Relaxed surfaces of Pd2Rh2O8Cs (Cmcm)

Miller indices refer to the conventional cell with roughly a = 6.1 Å, b = 10.6 Å, c = 14.2 Å. A slab's termination, or an adsorbate's site, needn't be the most stable one. Unless it was free, the lattice is the bulk crystal's, which may come from another functional.

A (001) slab (4 Cs, 32 O, 8 Pd and 8 Rh atoms, net moment 4 μB), relaxed in r2SCAN:
52
Lattice="6.1066 0 0 -0.0107 10.5831 0 0 0 30.5609" pbc="T T F"
Cs 0.036 3.561 8.499
O 6.103 1.763 10.742
O 3.045 7.041 10.748
O 1.51 9.7 10.739
O 3.05 1.776 10.758
O 1.531 4.415 10.768
O 4.57 4.414 10.751
O 6.096 7.039 10.775
O 4.568 9.698 10.767
Rh 1.53 2.642 11.75
Pd 4.574 2.644 11.744
Pd 3.048 5.298 11.749
Pd 1.522 7.938 11.718
Rh 4.568 7.935 11.714
Rh 3.039 10.579 11.708
Pd 6.095 10.575 11.727
Rh -0.005 5.298 11.756
O 1.529 0.87 12.701
O 4.571 0.877 12.714
O 0.003 3.526 12.7
O 3.054 3.524 12.738
O 1.527 6.18 12.731
O 4.565 6.18 12.717
O 3.049 8.825 12.674
O 6.097 8.819 12.707
Cs 3.022 1.745 15.281
Cs 6.07 7.037 15.28
O 1.517 0.889 17.844
O 4.586 0.889 17.829
O 1.513 6.169 17.847
O -0.005 8.815 17.823
O 0.001 3.534 17.887
O 3.049 3.528 17.853
O 4.577 6.162 17.86
O 3.051 8.818 17.861
Pd 0 0.006 18.812
Rh 3.054 0.006 18.805
Rh 1.52 2.643 18.847
Pd 4.58 2.646 18.843
Pd 3.047 5.283 18.833
Pd 1.515 7.935 18.817
Rh 4.578 7.934 18.811
Rh 6.098 5.288 18.853
O 3.048 1.747 19.786
O 6.104 1.75 19.813
O 1.52 4.407 19.794
O 4.569 4.408 19.822
O 3.045 7.055 19.819
O 6.098 7.068 19.803
O 1.511 9.706 19.81
O 4.579 9.707 19.793
Cs 3.083 8.852 22.062

A (001) slab (2 Cs, 16 O, 4 Pd and 4 Rh atoms, net moment 2 μB), relaxed in r2SCAN with the first 9 atoms held:
26
Lattice="6.112 0 0 3.056 5.2869 0 0 0 28.0041" pbc="T T F"
Cs 3.056 1.799 12.724
O 1.527 0.879 15.28
O 4.585 0.879 15.28
O 3.056 3.529 15.296
O 6.112 3.519 15.312
Pd 0 0 16.269
Pd 3.056 0 16.269
Rh 1.528 2.643 16.269
Rh 4.584 2.643 16.269
O 4.58 4.487 8.218
O 7.644 4.487 8.218
O 6.112 1.848 8.259
O 3.056 1.853 8.26
Pd 3.056 0.074 9.185
Pd 6.112 0.076 9.195
Rh 4.585 2.727 9.173
Rh 7.639 2.727 9.173
O 1.53 0.961 10.178
O 4.582 0.961 10.178
O 3.056 3.594 10.161
O 6.112 3.595 10.151
O 6.112 1.739 17.274
O 3.056 1.759 17.269
O 4.576 4.416 17.284
O 7.648 4.416 17.284
Cs 6.112 3.463 19.396
